Relaxed surfaces of NaAu9Zn3 (C2/m)

Miller indices refer to the conventional cell with roughly a = 5.3 Å, b = 13.2 Å, c = 6.9 Å, beta = 108.2°. A slab's termination, or an adsorbate's site, needn't be the most stable one. Unless it was free, the lattice is the bulk crystal's, which may come from another functional.

A (001) slab with H added as an adsorbate (36 Au, 1 H, 4 Na and 12 Zn atoms), relaxed in RPBE with the first 37 atoms held:
53
Lattice="5.4895 0 0 0 13.3543 0 0 0 28.227" pbc="T T F"
Na 4.593 12.994 6.41
Au 2.772 6.116 7
Zn 4.115 3.875 7.127
Au 0.014 6.101 7.08
Zn 1.393 3.908 7.273
Au 4.123 8.592 7.433
Au 1.391 8.591 7.54
Au 2.732 1.762 7.891
Au 2.749 11.007 7.992
Au 5.487 1.902 8.183
Au 0.016 10.902 8.317
Zn 1.437 13.065 9.165
Zn 4.33 6.739 9.512
Au 4.104 13.107 9.539
Au 1.489 6.549 9.708
Au 0.374 4.072 10.486
Au 3.233 2.226 10.709
Au 0.287 8.948 10.673
Au 3.097 10.768 10.852
Au 0.522 1.265 11.239
Au 3.234 5.073 11.365
Au 0.419 11.762 11.419
Au 3.124 7.923 11.598
Zn 1.833 3.176 12.773
Zn 4.575 3.189 12.794
Na 0.407 6.506 12.846
Zn 4.477 9.866 12.933
Na 3.155 13.183 12.882
Zn 1.729 9.853 12.954
Au 0.437 1.246 14.129
Au 3.143 5.085 14.308
Au 0.328 11.751 14.362
Au 3.039 7.942 14.488
Au 0.465 4.091 14.875
Au 0.329 8.903 15.018
Au 3.275 2.271 15.054
Au 3.188 10.749 15.241
Au 2.078 13.215 16.041
Au 4.941 6.479 16.197
Zn 4.741 0.057 16.283
Zn 2.134 6.48 16.594
Au 3.558 4.296 17.392
Au 3.555 8.662 17.629
Au 0.828 4.398 17.7
Zn 2.103 10.899 17.677
Au 0.826 8.572 17.856
Au 2.188 1.983 18.098
Au 4.955 1.994 18.255
Zn 4.922 10.632 18.687
Au 3.607 12.888 18.83
Au 0.805 12.878 19.009
Na 4.503 6.357 19.331
H 2.281 12.625 19.999

A (001) slab with H added as an adsorbate (36 Au, 1 H, 4 Na and 12 Zn atoms), relaxed in RPBE with the first 37 atoms held:
53
Lattice="5.4895 0 0 0 13.3543 0 0 0 28.227" pbc="T T F"
Na 4.593 12.994 6.41
Au 2.772 6.116 7
Zn 4.115 3.875 7.127
Au 0.014 6.101 7.08
Zn 1.393 3.908 7.273
Au 4.123 8.592 7.433
Au 1.391 8.591 7.54
Au 2.732 1.762 7.891
Au 2.749 11.007 7.992
Au 5.487 1.902 8.183
Au 0.016 10.902 8.317
Zn 1.437 13.065 9.165
Zn 4.33 6.739 9.512
Au 4.104 13.107 9.539
Au 1.489 6.549 9.708
Au 0.374 4.072 10.486
Au 3.233 2.226 10.709
Au 0.287 8.948 10.673
Au 3.097 10.768 10.852
Au 0.522 1.265 11.239
Au 3.234 5.073 11.365
Au 0.419 11.762 11.419
Au 3.124 7.923 11.598
Zn 1.833 3.176 12.773
Zn 4.575 3.189 12.794
Na 0.407 6.506 12.846
Zn 4.477 9.866 12.933
Na 3.155 13.183 12.882
Zn 1.729 9.853 12.954
Au 0.437 1.246 14.129
Au 3.143 5.085 14.308
Au 0.328 11.751 14.362
Au 3.039 7.942 14.488
Au 0.465 4.091 14.875
Au 0.329 8.903 15.018
Au 3.275 2.271 15.054
Au 3.188 10.749 15.241
Au 2.049 13.244 16.046
Zn 4.685 0.085 16.171
Au 4.951 6.458 16.193
Zn 2.172 6.494 16.586
Au 3.628 4.181 17.346
Au 3.616 8.717 17.56
Au 0.903 4.477 17.729
Au 0.879 8.604 17.82
Zn 2.192 10.925 17.868
Zn 4.976 10.77 18.479
Au 3.605 13.043 18.643
Au 0.842 12.972 18.823
Au 2.277 2.27 18.87
Au 4.969 2.266 18.906
Na 4.396 6.334 19.281
H 0.914 1.503 19.743

A (001) slab with H added as an adsorbate (36 Au, 1 H, 4 Na and 12 Zn atoms), relaxed in RPBE with the first 37 atoms held:
53
Lattice="5.4895 0 0 0 13.3543 0 0 0 28.227" pbc="T T F"
Na 4.593 12.994 6.41
Au 2.772 6.116 7
Zn 4.115 3.875 7.127
Au 0.014 6.101 7.08
Zn 1.393 3.908 7.273
Au 4.123 8.592 7.433
Au 1.391 8.591 7.54
Au 2.732 1.762 7.891
Au 2.749 11.007 7.992
Au 5.487 1.902 8.183
Au 0.016 10.902 8.317
Zn 1.437 13.065 9.165
Zn 4.33 6.739 9.512
Au 4.104 13.107 9.539
Au 1.489 6.549 9.708
Au 0.374 4.072 10.486
Au 3.233 2.226 10.709
Au 0.287 8.948 10.673
Au 3.097 10.768 10.852
Au 0.522 1.265 11.239
Au 3.234 5.073 11.365
Au 0.419 11.762 11.419
Au 3.124 7.923 11.598
Zn 1.833 3.176 12.773
Zn 4.575 3.189 12.794
Na 0.407 6.506 12.846
Zn 4.477 9.866 12.933
Na 3.155 13.183 12.882
Zn 1.729 9.853 12.954
Au 0.437 1.246 14.129
Au 3.143 5.085 14.308
Au 0.328 11.751 14.362
Au 3.039 7.942 14.488
Au 0.465 4.091 14.875
Au 0.329 8.903 15.018
Au 3.275 2.271 15.054
Au 3.188 10.749 15.241
Au 2.066 13.231 16.075
Zn 4.683 0.066 16.199
Au 4.807 6.455 16.225
Zn 1.968 6.464 16.549
Au 3.317 4.294 17.43
Au 3.331 8.666 17.567
Zn 1.803 10.851 17.571
Au 0.594 4.367 17.719
Au 0.595 8.533 17.874
Au 1.933 1.961 18.206
Au 4.675 1.98 18.265
Au 0.472 12.862 18.609
Zn 4.666 10.577 18.746
Au 3.214 12.833 18.878
Na 4.229 6.384 19.342
H 3.466 11.675 20.051

A (001) slab with H added as an adsorbate (36 Au, 1 H, 4 Na and 12 Zn atoms), relaxed in RPBE with the first 37 atoms held:
53
Lattice="5.4895 0 0 0 13.3543 0 0 0 28.227" pbc="T T F"
Na 4.593 12.994 6.41
Au 2.772 6.116 7
Zn 4.115 3.875 7.127
Au 0.014 6.101 7.08
Zn 1.393 3.908 7.273
Au 4.123 8.592 7.433
Au 1.391 8.591 7.54
Au 2.732 1.762 7.891
Au 2.749 11.007 7.992
Au 5.487 1.902 8.183
Au 0.016 10.902 8.317
Zn 1.437 13.065 9.165
Zn 4.33 6.739 9.512
Au 4.104 13.107 9.539
Au 1.489 6.549 9.708
Au 0.374 4.072 10.486
Au 3.233 2.226 10.709
Au 0.287 8.948 10.673
Au 3.097 10.768 10.852
Au 0.522 1.265 11.239
Au 3.234 5.073 11.365
Au 0.419 11.762 11.419
Au 3.124 7.923 11.598
Zn 1.833 3.176 12.773
Zn 4.575 3.189 12.794
Na 0.407 6.506 12.846
Zn 4.477 9.866 12.933
Na 3.155 13.183 12.882
Zn 1.729 9.853 12.954
Au 0.437 1.246 14.129
Au 3.143 5.085 14.308
Au 0.328 11.751 14.362
Au 3.039 7.942 14.488
Au 0.465 4.091 14.875
Au 0.329 8.903 15.018
Au 3.275 2.271 15.054
Au 3.188 10.749 15.241
Au 2.078 13.218 16.007
Zn 4.717 0.088 16.189
Au 4.986 6.421 16.157
Zn 2.126 6.453 16.581
Au 3.74 8.675 17.276
Au 3.563 4.272 17.439
Au 0.827 4.353 17.703
Zn 2.151 10.674 17.852
Au 2.196 1.934 18.17
Au 4.952 1.942 18.267
Au 1.113 8.327 18.531
Zn 5.026 10.518 18.572
Au 3.586 12.767 18.615
Au 0.818 12.806 18.698
Na 4.101 6.568 19.423
H 0.929 7.209 19.766

A (001) slab (36 Au, 4 Na and 12 Zn atoms), relaxed in RPBE with the first 37 atoms held:
52
Lattice="5.4895 0 0 0 13.3543 0 0 0 28.227" pbc="T T F"
Na 4.593 12.994 6.41
Au 2.772 6.116 7
Zn 4.115 3.875 7.127
Au 0.014 6.101 7.08
Zn 1.393 3.908 7.273
Au 4.123 8.592 7.433
Au 1.391 8.591 7.54
Au 2.732 1.762 7.891
Au 2.749 11.007 7.992
Au 5.487 1.902 8.183
Au 0.016 10.902 8.317
Zn 1.437 13.065 9.165
Zn 4.33 6.739 9.512
Au 4.104 13.107 9.539
Au 1.489 6.549 9.708
Au 0.374 4.072 10.486
Au 3.233 2.226 10.709
Au 0.287 8.948 10.673
Au 3.097 10.768 10.852
Au 0.522 1.265 11.239
Au 3.234 5.073 11.365
Au 0.419 11.762 11.419
Au 3.124 7.923 11.598
Zn 1.833 3.176 12.773
Zn 4.575 3.189 12.794
Na 0.407 6.506 12.846
Zn 4.477 9.866 12.933
Na 3.155 13.183 12.882
Zn 1.729 9.853 12.954
Au 0.437 1.246 14.129
Au 3.143 5.085 14.308
Au 0.328 11.751 14.362
Au 3.039 7.942 14.488
Au 0.465 4.091 14.875
Au 0.329 8.903 15.018
Au 3.275 2.271 15.054
Au 3.188 10.749 15.241
Au 2.08 13.223 16.018
Zn 4.719 0.106 16.212
Au 4.978 6.429 16.186
Zn 2.167 6.408 16.588
Au 3.589 4.228 17.4
Au 3.634 8.609 17.517
Au 0.86 4.338 17.711
Au 0.897 8.506 17.817
Zn 2.229 10.768 17.954
Au 2.221 1.946 18.254
Au 4.98 1.964 18.35
Zn 4.983 10.596 18.609
Au 3.616 12.843 18.714
Au 0.847 12.839 18.772
Na 4.506 6.327 19.305
